Relaxed surfaces of RaBON (R-3c)

Miller indices refer to the conventional cell with roughly a = 12.9 Å, c = 7.6 Å. A slab's termination, or an adsorbate's site, needn't be the most stable one. Unless it was free, the lattice is the bulk crystal's, which may come from another functional.

A (11-23) slab (30 B, 30 N, 30 O and 30 Ra atoms), relaxed in r2SCAN+rVV10 with the first 48 atoms held:
120
Lattice="7.9269 0 0 -2.6212 19.7591 0 0 0 29.188" pbc="T T F"
O 1.95 2.455 12.2
N 0.742 4.628 12.183
O -0.391 6.841 12.2
B 1.95 3.884 12.478
B 0.796 6.046 12.478
Ra 4.087 14.877 12.506
Ra 5.914 4.651 12.627
Ra 0.123 15.498 12.627
O 3.572 10.37 12.885
N 3.158 4.464 13.029
N 1.95 6.726 13.029
B 3.104 5.889 13.286
B 4.76 11.004 13.44
N 5.914 10.167 13.696
N 4.706 12.429 13.696
O 4.292 6.523 13.84
Ra 7.74 1.395 14.099
Ra 1.95 12.242 14.099
Ra 3.777 2.016 14.219
B -0.859 10.847 14.248
B 5.914 13.009 14.248
O 0.328 10.052 14.525
N -0.806 12.265 14.542
O 5.914 14.438 14.525
N 0.742 17.323 14.646
O 1.95 15.15 14.663
O -0.391 19.536 14.663
B 1.95 16.579 14.94
B 0.796 18.741 14.94
Ra 6.708 7.813 14.969
Ra 2.745 8.434 15.089
Ra -2.013 17.346 15.089
O 6.193 3.306 15.348
N 3.158 17.159 15.492
N 1.95 19.421 15.492
B 3.104 18.584 15.748
B 7.381 3.94 15.902
N 0.608 3.103 16.159
N -0.6 5.365 16.159
O 4.292 19.218 16.303
Ra 4.571 5.177 16.561
Ra -0.186 14.09 16.561
B 1.762 3.783 16.71
B 0.608 5.945 16.71
Ra 3.777 14.711 16.682
O 2.949 2.988 16.988
N 1.816 5.201 17.005
O 0.608 7.374 16.988
O 0.645 5.283 8.49
Ra -0.762 7.421 8.483
B 1.913 5.759 8.933
N 2.015 7.188 9.149
N 2.968 4.781 9.212
Ra 2.363 15.318 9.259
B 3.357 7.655 9.379
Ra -1.554 16.435 9.412
B 4.283 5.373 9.492
N 4.547 6.79 9.466
O 3.531 9.023 9.741
N 6.142 12.046 9.831
O 5.074 14.299 9.809
Ra 0.115 3.407 9.913
O 5.396 4.485 9.877
B -1.656 13.439 9.911
Ra 3.915 2.476 10.101
O -0.823 9.78 10.065
B -0.676 11.173 10.169
Ra 3.61 11.506 10.201
N -0.354 14.135 10.174
O 0.988 17.317 10.398
N 0.6 11.755 10.682
B 0.658 13.161 10.69
B 2.202 18.04 10.75
N 3.443 17.234 10.843
N 2.126 19.443 11.046
O 1.842 13.816 11.293
Ra 1.319 8.944 11.408
B 4.534 17.937 11.529
B 5.928 0.312 11.635
Ra 5.282 8.369 11.631
O -2.214 17.12 11.868
Ra -0.466 19.331 11.941
N 4.563 19.327 11.867
O 5.84 1.675 12.038
O 4.645 8.154 17.15
Ra 0.403 10.257 17.247
N 3.301 10.261 17.321
O 2.151 12.468 17.32
Ra 5.203 1.46 17.557
B 4.557 9.517 17.553
B 3.329 11.651 17.659
Ra 1.24 0.885 17.78
O -1.905 15.772 17.895
N 5.737 10.145 18.142
N 4.421 12.354 18.346
B 5.662 11.548 18.438
B -0.722 16.427 18.498
N -0.663 17.833 18.506
O -1.052 12.271 18.79
N 0.291 15.453 19.014
Ra 4.254 18.082 18.987
B 0.613 18.415 19.019
O 3.381 0.049 19.123
Ra 6.57 7.353 19.087
O 5.089 5.344 19.311
Ra 2.444 6.422 19.275
B 1.593 16.149 19.277
O 6.954 0.806 19.447
O 2.79 15.289 19.379
N 1.722 17.542 19.357
N 5.938 3.039 19.722
B 6.202 4.456 19.696
B 7.128 2.174 19.809
Ra 1.491 13.153 19.776
Ra 5.501 14.27 19.929
N 0.543 2.64 20.039
N -0.41 5.048 19.976
B 0.645 4.07 20.255
Ra 3.32 2.408 20.705
O 1.913 4.546 20.699

A (10-11) slab (12 B, 12 N, 12 O and 12 Ra atoms), relaxed in r2SCAN+rVV10 with the first 22 atoms held:
48
Lattice="7.9269 0 0 -2.6212 7.481 0 0 0 28.5639" pbc="T T F"
B 1.95 1.527 11.944
N 0.742 2.327 11.911
Ra 5.914 2.203 12.338
N 3.158 1.893 12.656
B 0.796 3.568 12.656
O -0.391 4.41 12.656
Ra 5.119 6.124 12.656
Ra 1.156 6.671 12.974
B 3.104 3.154 13.367
N 1.95 4.029 13.401
O 4.292 3.57 14.1
O 6.193 0.037 14.464
B 7.381 0.453 15.196
N -2.013 7.058 15.163
Ra -1.219 4.417 15.59
B 1.762 0.039 15.908
N -0.6 1.714 15.908
Ra 2.745 4.964 15.908
O 0.328 6.678 15.908
Ra 4.571 1.404 16.226
B 0.608 2.08 16.62
N 1.816 1.28 16.653
O 0.864 3.641 8.487
N 3.217 3.271 9.046
B 2.077 4.149 8.996
Ra 4.091 0.811 9.141
Ra 0.157 1.416 9.402
B 4.417 3.809 9.61
N 2.068 5.523 9.554
O 5.598 2.936 9.714
Ra -0.652 5.132 9.844
N 4.538 5.167 10.138
B 3.306 5.938 10.147
O 3.335 7.23 10.84
O 1.966 0.306 11.156
O 0.592 3.301 17.408
O 4.529 3.858 17.723
B 4.557 5.15 18.417
N 3.326 5.921 18.425
Ra 0.589 5.956 18.72
O 4.887 0.67 18.85
N 5.796 5.565 19.009
B 3.447 7.279 18.954
Ra 2.401 2.191 19.162
Ra 6.393 2.795 19.423
N 7.268 0.335 19.518
B -2.14 6.939 19.568
O -0.927 7.447 20.077

A (01-12) slab (18 B, 18 N, 18 O and 18 Ra atoms), relaxed in r2SCAN+rVV10 with the first 28 atoms held:
72
Lattice="7.9269 0 0 0 12.9317 0 0 0 26.8398" pbc="T T F"
Ra 4.087 2.916 11.354
Ra 0.123 3.549 11.354
Ra 5.119 9.382 11.723
Ra 1.156 10.015 11.723
O 7.536 7.901 12.585
O 3.572 11.496 12.585
N 4.706 0.74 12.989
N 0.742 5.726 12.989
B 0.796 7.173 13.008
B 4.76 12.224 13.008
Ra 1.95 0.633 13.42
B 5.914 1.415 13.42
O 5.914 2.871 13.42
O 1.95 3.595 13.42
B 1.95 5.051 13.42
Ra 5.914 5.833 13.42
N 1.95 7.946 13.42
N 5.914 11.451 13.42
B 3.104 7.173 13.832
B 7.068 12.224 13.832
N 7.121 0.74 13.851
N 3.158 5.726 13.851
O 4.292 7.901 14.255
O 0.328 11.496 14.255
Ra 6.708 9.382 15.117
Ra 2.745 10.015 15.117
Ra 7.74 2.916 15.485
Ra 3.777 3.549 15.485
Ra 2.364 2.701 8.096
Ra 6.327 3.765 8.096
O 4.962 1.666 8.851
O 0.998 4.8 8.851
B 6.156 0.864 9.15
B 2.193 5.602 9.15
N 7.441 1.616 9.289
N 3.478 4.849 9.289
N 2.074 7.002 9.34
N 6.037 12.395 9.34
Ra 7.418 7.444 9.653
Ra 3.454 11.954 9.653
B 3.227 7.764 9.778
B 7.19 11.633 9.778
B 0.578 0.784 9.902
B 4.542 5.682 9.902
O 3.125 9.169 9.973
O 7.089 10.229 9.973
N 4.509 7.086 10.108
N 0.546 12.311 10.108
O 1.784 1.517 10.327
O 5.748 4.949 10.327
O 2.116 1.517 16.512
O 6.079 4.949 16.512
N 7.318 7.086 16.732
N 3.355 12.311 16.732
B 3.322 0.784 16.938
B 7.286 5.682 16.938
O 0.775 9.169 16.867
O 4.739 10.229 16.867
B 0.674 7.764 17.061
B 4.637 11.633 17.061
Ra 4.409 7.444 17.186
Ra 0.446 11.954 17.186
N 1.827 7.002 17.499
N 5.79 12.395 17.499
N 4.386 1.616 17.551
N 0.423 4.849 17.551
B 5.671 0.864 17.69
B 1.707 5.602 17.69
O 6.865 1.666 17.988
O 2.902 4.8 17.988
Ra 1.536 2.701 18.743
Ra 5.5 3.765 18.743

A (01-12) slab (30 B, 30 N, 30 O and 30 Ra atoms), relaxed in r2SCAN+rVV10 with the first 40 atoms held:
120
Lattice="7.9269 0 0 0 12.9317 0 0 0 34.3651" pbc="T T F"
B 3.104 7.173 13.832
B 7.068 12.224 13.832
N 7.121 0.74 13.851
N 3.158 5.726 13.851
O 4.292 7.901 14.255
O 0.328 11.496 14.255
Ra 6.708 9.382 15.117
Ra 2.745 10.015 15.117
Ra 7.74 2.916 15.485
Ra 3.777 3.549 15.485
O 2.23 1.435 16.347
O 6.193 5.031 16.347
B 3.417 0.707 16.771
B 7.381 5.758 16.771
N 7.327 7.206 16.752
N 3.364 12.191 16.752
N 4.571 1.481 17.183
N 0.608 4.985 17.183
Ra 4.571 7.099 17.183
B 0.608 7.881 17.183
O 0.608 9.336 17.183
O 4.571 10.061 17.183
B 4.571 11.517 17.183
Ra 0.608 12.299 17.183
B 5.725 0.707 17.594
B 1.762 5.758 17.594
N 1.816 7.206 17.613
N 5.779 12.191 17.613
O 6.913 1.435 18.018
O 2.949 5.031 18.018
Ra 1.402 2.916 18.88
Ra 5.366 3.549 18.88
Ra 2.435 9.382 19.248
Ra 6.398 10.015 19.248
O 4.851 7.901 20.11
O 0.888 11.496 20.11
N 2.021 0.74 20.514
N 5.985 5.726 20.514
B 6.039 7.173 20.534
B 2.075 12.224 20.534
Ra 2.348 2.703 8.159
Ra 6.311 3.763 8.159
O 4.949 1.653 8.893
O 0.986 4.812 8.893
B 6.147 0.859 9.182
B 2.184 5.607 9.182
N 7.431 1.612 9.327
N 3.467 4.854 9.327
N 2.075 7.012 9.355
N 6.038 12.385 9.355
Ra 7.431 7.444 9.643
Ra 3.468 11.954 9.643
B 3.222 7.769 9.804
B 7.186 11.628 9.804
B 0.565 0.784 9.943
B 4.529 5.682 9.943
O 3.124 9.174 10.005
O 7.088 10.223 10.005
N 4.501 7.088 10.145
N 0.537 12.31 10.145
O 1.763 1.515 10.384
O 5.726 4.951 10.384
Ra 4.024 2.95 11.45
Ra 0.06 3.516 11.45
Ra 5.115 9.324 11.744
Ra 1.151 10.074 11.744
O 7.554 7.872 12.532
O 3.591 11.525 12.532
N 4.709 0.761 12.984
N 0.745 5.705 12.984
B 0.803 7.159 12.996
B 4.767 12.238 12.996
Ra 1.936 0.6 13.363
B 5.916 1.42 13.423
O 5.924 2.883 13.42
O 1.961 3.582 13.42
B 1.953 5.045 13.423
Ra 5.9 5.866 13.363
N 1.937 7.936 13.444
N 5.9 11.462 13.444
B 3.226 1.42 20.942
O 3.219 2.883 20.945
O 7.182 3.582 20.945
B 7.19 5.045 20.942
N 7.206 7.936 20.922
N 3.243 11.462 20.922
Ra 7.206 0.6 21.002
Ra 3.243 5.866 21.002
N 4.434 0.761 21.381
N 0.471 5.705 21.381
B 0.413 7.159 21.369
B 4.376 12.238 21.369
O 1.589 7.872 21.834
O 5.552 11.525 21.834
Ra 4.028 9.324 22.621
Ra 0.064 10.074 22.621
Ra 5.119 2.95 22.916
Ra 1.155 3.516 22.916
O 7.38 1.515 23.981
O 3.417 4.951 23.981
N 4.642 7.088 24.22
N 0.678 12.31 24.22
B 0.651 0.784 24.422
B 4.614 5.682 24.422
O 6.019 9.174 24.36
O 2.055 10.223 24.36
B 5.921 7.769 24.561
B 1.957 11.628 24.561
Ra 1.712 7.444 24.722
Ra 5.675 11.954 24.722
N 1.712 1.612 25.038
N 5.675 4.854 25.038
N 7.068 7.012 25.01
N 3.105 12.385 25.01
B 2.995 0.859 25.183
B 6.959 5.607 25.183
O 4.193 1.653 25.472
O 0.23 4.812 25.472
Ra 6.795 2.703 26.206
Ra 2.832 3.763 26.206
